Relaxed structures from a DFT study of the aqueous oxidation of the Ge-Si bond of Ge(SiH3)(OH)2-SiH3 (a cluster model of SiGe) by HO2⁻; 3 further explicit waters, multistep oxidation

They can include metastable forms and fragments. Learned potentials proposed many of the starting structures.

The products' complex (1 Ge, 15 H, 7 O and 2 Si atoms, charge -1, singlet), relaxed in B3LYP-D4 in a continuum of water:
25
pbc="F F F"
O 1.615 -1.243 0.216
Ge -0.01 -1.743 -0.411
O -0.577 -0.461 -1.524
Si 0.052 -3.89 -1.453
Si -1.16 3.19 -0.869
O -0.454 1.862 -0.285
O -1.107 -1.808 1.018
O 1.411 -0.316 2.884
O -1.032 0.771 2.01
O 2.121 1.367 -0.368
H 1.849 -0.317 -0.064
H 2.417 1.509 -1.279
H -1.328 -4.275 -1.835
H 0.916 -3.802 -2.654
H 0.61 -4.863 -0.484
H -0.173 4.263 -1.207
H -2.124 3.795 0.102
H -1.935 2.925 -2.121
H -0.562 0.445 -1.078
H 0.558 0.146 2.739
H 1.149 1.631 -0.362
H -0.849 1.255 1.139
H -1.781 1.224 2.426
H 1.566 -0.744 2.014
H -1.172 -0.919 1.446

An intermediate (1 Ge, 15 H, 7 O and 2 Si atoms, charge -1, singlet), relaxed in B3LYP-D4 in a continuum of water:
25
pbc="F F F"
O 0.641 1.055 -1.599
Ge 1.097 0.178 -0.015
O 2.782 1.113 0.124
Si 0.146 1.046 2.014
Si 2.187 -1.934 -0.353
O -0.85 -1.212 -1.746
O -0.812 -0.711 -0.379
O -3.061 0.71 -0.279
O -1.435 2.841 -1.159
O -1.44 -2.746 1.255
H 1.44 1.436 -1.996
H 2.659 2.07 0.221
H -1.261 0.637 2.247
H 0.217 2.531 1.977
H 0.971 0.573 3.158
H 3.329 -2.067 0.592
H 1.275 -3.086 -0.147
H 2.732 -1.997 -1.736
H -0.436 -0.459 -2.22
H -3.312 0.788 0.653
H -2.228 0.154 -0.273
H -0.655 2.27 -1.347
H -2.101 2.198 -0.83
H -0.702 -3.371 1.21
H -1.184 -2.015 0.629

An intermediate (1 Ge, 15 H, 7 O and 2 Si atoms, charge -1, singlet), relaxed in B3LYP-D4 in a continuum of water:
25
pbc="F F F"
O -0.534 0.034 1.737
Ge -1.958 -0.873 0.795
O -1.006 -1.037 -0.903
Si -3.096 1.243 0.066
Si 0.641 2.906 -1.255
O 1.018 0.416 -1.277
O 0.835 1.507 -0.328
O 0.561 -3.412 -0.898
O 2.503 -1.654 -0.023
O 1.429 -1.553 2.503
H -0.113 0.702 1.162
H 0.147 -0.154 -1.13
H -3.812 1.139 -1.248
H -2.22 2.453 -0.058
H -4.16 1.653 1.041
H -0.507 2.764 -2.176
H 0.411 3.952 -0.235
H 1.881 3.163 -2.022
H -0.585 -1.924 -0.93
H 1.316 -2.86 -0.575
H 0.673 -0.938 2.253
H 2.104 -0.864 -0.446
H 2.205 -1.603 0.918
H 1.935 -1.077 3.178
H 0.332 -3.983 -0.149

An intermediate (1 Ge, 15 H, 7 O and 2 Si atoms, charge -1, singlet), relaxed in B3LYP-D4 in a continuum of water:
25
pbc="F F F"
O -0.696 -0.987 1.185
Ge -1.446 0.144 -0.075
O -2.993 -0.76 -0.55
Si -2.324 1.886 1.339
Si -0.095 0.438 -2.088
O 1.425 0.817 -1.049
O 1.231 1.901 -0.098
O 1.331 0.472 2.235
O 0.849 -2.94 -0.007
O 2.94 -1.204 -0.17
H -0.193 -1.718 0.749
H -2.915 -1.077 -1.464
H -3.383 1.36 2.244
H -1.248 2.485 2.171
H -2.92 2.959 0.499
H -1.32 -0.059 -2.917
H 0.842 -0.577 -2.679
H -0.131 1.83 -2.635
H 1.304 1.434 0.776
H 0.984 0.993 2.974
H 0.577 -0.112 1.955
H 1.656 -2.375 -0.119
H 0.537 -3.109 -0.909
H 2.413 -0.418 -0.488
H 3.575 -1.385 -0.879

The reactants' complex (1 Ge, 15 H, 7 O and 2 Si atoms, charge -1, singlet), relaxed in B3LYP-D4 in a continuum of water:
25
pbc="F F F"
O -0.738 0.103 -1.994
Ge -0.787 1.013 -0.42
O -1.602 -0.118 0.765
Si -2.401 2.738 -0.86
Si 1.427 1.663 0.278
O 2.989 -1.384 0.799
O 1.565 -1.138 0.609
O -1.828 -2.706 -0.32
O 0.686 -2.203 -1.523
O 0.127 -0.997 2.718
H -0.179 -0.71 -1.93
H -1.015 -0.384 1.517
H -3.699 2.124 -1.244
H -1.928 3.611 -1.964
H -2.594 3.564 0.36
H 1.451 3.144 0.06
H 1.685 1.453 1.72
H 2.499 1.109 -0.584
H 3.401 -0.657 0.3
H -0.981 -2.722 -0.811
H -1.839 -1.8 0.063
H 1.397 -2.555 -2.078
H 1.126 -1.817 -0.672
H 0.801 -1.074 1.952
H 0.437 -0.257 3.26

An intermediate (1 Ge, 15 H, 7 O and 2 Si atoms, charge -1, singlet), relaxed in B3LYP-D4 in a continuum of water:
25
pbc="F F F"
O -0.647 0.298 1.85
Ge -2.261 -0.348 1.076
O -1.286 -1.26 -0.499
Si -2.715 1.664 -0.372
Si 1.155 2.485 -1.424
O 0.69 0.038 -1.29
O 0.627 1.243 -0.439
O -0.236 -3.505 0.615
O 2.693 -1.171 -0.08
O 1.147 -1.741 2.145
H -0.142 0.807 1.182
H -0.44 -0.707 -0.853
H -2.298 1.532 -1.802
H -2.081 2.924 0.129
H -4.182 1.967 -0.425
H 0.28 2.641 -2.608
H 1.084 3.685 -0.556
H 2.55 2.241 -1.862
H -0.937 -2.132 -0.171
H -0.896 -3.977 1.144
H 1.788 -1.523 1.426
H 1.955 -0.702 -0.583
H 3.391 -0.508 0.028
H 0.486 -1 2.104
H 0.275 -2.951 1.265
